Relaxed structures: Im-3m Li(110) on Fm-3m Ni(111)

5 cells of Li(110) on 8 of Ni(111), with [1-10] along [10-1]; the film is strained by −0.1% and −2.2% in the plane and +1.1% along its normal. The learned potential PET-MAD placed the film on the substrate, for up to three pairs of terminations. DFT then relaxed up to 6 Å on each side of the interface, with the rest of the substrate held and the rest of the film rigid, and the same atoms of each slab alone.

The interface (Li25Ni48), relaxed in r2SCAN+rVV10:
73
Lattice="-4.9059 0 0 2.4529 -8.4972 0 0 0 35.84" pbc="T T F"
Ni -1.227 -7.789 6.928
Ni 1.226 -7.789 6.928
Ni -2.453 -5.665 6.928
Ni 0 -5.665 6.928
Ni -3.679 -3.541 6.928
Ni -1.226 -3.541 6.928
Ni -2.453 -1.416 6.928
Ni 0 -1.416 6.928
Ni -2.453 -7.081 8.931
Ni 0 -7.081 8.931
Ni -1.226 -4.957 8.931
Ni 1.227 -4.957 8.931
Ni -2.453 -2.832 8.931
Ni 0 -2.832 8.931
Ni -3.679 -0.708 8.931
Ni -1.226 -0.708 8.931
Ni -1.226 -6.373 10.934
Ni 1.226 -6.373 10.934
Ni -2.453 -4.249 10.934
Ni 0 -4.249 10.934
Ni -3.679 -2.124 10.934
Ni -1.226 -2.124 10.934
Ni -2.453 0 10.934
Ni 0 0 10.934
Ni -1.228 -7.79 12.934
Ni 1.225 -7.792 12.94
Ni -2.454 -5.666 12.937
Ni -0.003 -5.666 12.937
Ni -3.681 -3.541 12.934
Ni -1.228 -3.542 12.941
Ni -2.455 -1.417 12.939
Ni -0.001 -1.417 12.938
Ni -2.448 -7.083 14.941
Ni -0.008 -7.083 14.941
Ni 1.224 -4.954 14.925
Ni -2.46 -2.835 14.943
Ni 0.004 -2.834 14.944
Ni -3.682 -0.698 14.942
Ni -1.228 -0.719 14.941
Ni -1.228 -4.961 14.95
Ni 0.014 -8.488 16.941
Ni 2.434 -8.489 16.939
Ni 1.226 -6.358 16.868
Ni -2.472 -4.245 16.935
Ni 0.014 -4.246 16.936
Ni -1.228 -2.16 16.913
Ni -3.681 -2.083 16.927
Ni -1.228 -6.382 16.975
Li -1.236 -8.106 19.065
Li -1.237 -4.808 19.052
Li -3.689 -3.184 19.072
Li -1.237 -1.195 19.08
Li 1.211 -6.498 19.172
Li -1.268 -3.076 21.623
Li -3.721 -1.349 21.623
Li 1.182 -8.157 21.729
Li -1.272 -6.469 21.654
Li 1.182 -4.775 21.709
Li -1.273 -8.166 24.138
Li 1.18 -6.466 24.138
Li -1.273 -4.767 24.138
Li -3.726 -3.067 24.138
Li -1.273 -1.368 24.138
Li 1.178 -8.162 26.573
Li -1.275 -6.463 26.573
Li 1.178 -4.763 26.573
Li -1.275 -3.064 26.573
Li -3.728 -1.365 26.573
Li -1.283 -8.16 28.955
Li 1.17 -6.461 28.955
Li -1.283 -4.761 28.955
Li -3.736 -3.062 28.955
Li -1.283 -1.363 28.955

The strained slab of Im-3m Li(110) alone (Li25), relaxed in r2SCAN+rVV10:
25
Lattice="-4.9059 0 0 2.4529 -8.4972 0 0 0 23.04" pbc="T T F"
Li -1.284 -8.166 6.595
Li 1.169 -6.466 6.595
Li -1.284 -4.767 6.595
Li -3.737 -3.067 6.595
Li -1.284 -1.368 6.595
Li 1.176 -8.167 9.015
Li -1.276 -6.467 9.015
Li 1.176 -4.768 9.015
Li -1.277 -3.068 9.015
Li -3.729 -1.369 9.015
Li -1.273 -8.169 11.517
Li 1.18 -6.47 11.517
Li -1.273 -4.77 11.517
Li -3.726 -3.071 11.517
Li -1.273 -1.371 11.517
Li 1.177 -8.166 13.953
Li -1.276 -6.466 13.953
Li 1.177 -4.767 13.953
Li -1.276 -3.067 13.953
Li -3.729 -1.368 13.953
Li -1.283 -8.164 16.334
Li 1.17 -6.464 16.334
Li -1.283 -4.765 16.334
Li -3.736 -3.066 16.334
Li -1.283 -1.366 16.334
